Relaxed structures from a DFT study of the reaction BH2* → BH* + H* (decomposition of an adsorbed fragment; the group's H moves to a surface C atom that is two bonds from its site) at two neighbouring top atoms (C-BH2 and bare C) on otherwise H-covered 4H-SiC(000-1)

They can include metastable forms and reference structures, such as a clean host or a free molecule. Learned potentials proposed many of the starting structures, and made any amorphous part.

A slab (BC48H24Si48, net moment 1 μB), relaxed in r2SCAN+rVV10 with the first 36 atoms held:
121
Lattice="10.6518 0 0 -5.3259 9.2247 0 0 0 25" pbc="T T F"
H 3.551 0 6
H 8.877 0 6
H 0.888 1.538 6
H 6.213 1.538 6
H -1.775 3.075 6
H 3.551 3.075 6
H 0.888 4.612 6
H 6.213 4.612 6
H -1.775 6.15 6
H 3.551 6.15 6
H -4.438 7.687 6
H 0.888 7.687 6
Si 3.551 0 7.49
Si 8.877 0 7.49
Si 0.888 1.538 7.49
Si 6.213 1.538 7.49
Si -1.775 3.075 7.49
Si 3.551 3.075 7.49
Si 0.888 4.612 7.49
Si 6.213 4.612 7.49
Si -1.775 6.15 7.49
Si 3.551 6.15 7.49
Si -4.438 7.687 7.49
Si 0.888 7.687 7.49
C 0 0 8.117
C 5.326 0 8.117
C 2.663 1.538 8.117
C 7.989 1.538 8.117
C 0 3.075 8.117
C 5.326 3.075 8.117
C -2.663 4.612 8.117
C 2.663 4.612 8.117
C 0 6.15 8.117
C 5.326 6.15 8.117
C -2.663 7.687 8.117
C 2.663 7.687 8.117
Si 0 0 10.008
Si 5.325 0 10.008
Si 2.664 1.537 10.008
Si 7.989 1.537 10.007
Si 0 3.075 10.007
Si 5.326 3.075 10.007
Si -2.664 4.612 10.007
Si 2.663 4.613 10.007
Si 0 6.149 10.007
Si 5.326 6.149 10.007
Si -2.663 7.688 10.008
Si 2.663 7.687 10.007
C 3.55 0 10.645
C 8.876 0 10.642
C 0.888 1.539 10.643
C 6.214 1.537 10.64
C -1.776 3.075 10.641
C 3.551 3.076 10.641
C 0.888 4.611 10.644
C 6.213 4.612 10.642
C -1.776 6.149 10.64
C 3.55 6.15 10.641
C -4.439 7.687 10.64
C 0.888 7.687 10.64
Si 8.876 0 12.525
Si 0.886 1.538 12.527
Si 6.216 1.539 12.523
Si -1.776 3.075 12.525
Si 3.554 3.079 12.525
Si 0.888 4.614 12.529
Si 6.213 4.613 12.526
Si -1.776 6.146 12.524
Si 3.55 6.151 12.525
Si 0.89 7.686 12.523
Si 6.21 7.685 12.523
Si -1.776 9.224 12.532
C 4.442 1.543 13.147
C -0.884 7.68 13.146
C -3.559 9.223 13.149
C 7.1 0 13.155
C -0.889 1.539 13.155
C 1.781 3.074 13.163
C 7.101 3.076 13.155
C -0.887 4.61 13.156
C 4.437 4.615 13.156
C 1.776 6.15 13.156
C -3.551 6.15 13.155
C 4.436 7.688 13.154
Si 7.097 0.001 15.046
Si 4.434 1.541 15.049
Si 9.759 1.539 15.046
Si 7.097 3.077 15.046
Si -0.889 4.609 15.047
Si 4.43 4.623 15.049
Si 7.099 6.149 15.047
Si 1.775 6.151 15.047
Si 4.433 7.688 15.045
Si 1.775 3.07 15.053
Si -0.884 7.674 15.05
Si -3.568 9.221 15.053
C -1.782 9.219 15.488
C 8.873 0.002 15.642
C 0.882 1.539 15.647
C 6.208 1.539 15.642
C 8.872 3.075 15.644
C 0.89 4.61 15.642
C 6.207 4.613 15.64
C -1.778 6.144 15.646
C 3.545 6.156 15.643
C 0.888 7.687 15.646
C 6.206 7.683 15.647
C 3.567 3.08 15.696
H 8.874 0.001 16.742
H 0.878 1.532 16.747
H 6.204 1.537 16.743
H 8.873 3.074 16.744
H 0.888 4.619 16.743
H 6.2 4.614 16.742
H -1.778 6.143 16.747
H 3.548 6.155 16.742
H 0.89 7.687 16.746
H 6.204 7.681 16.747
B 3.464 3.039 17.221
H 3.308 2.002 17.811
H 3.522 4.035 17.896
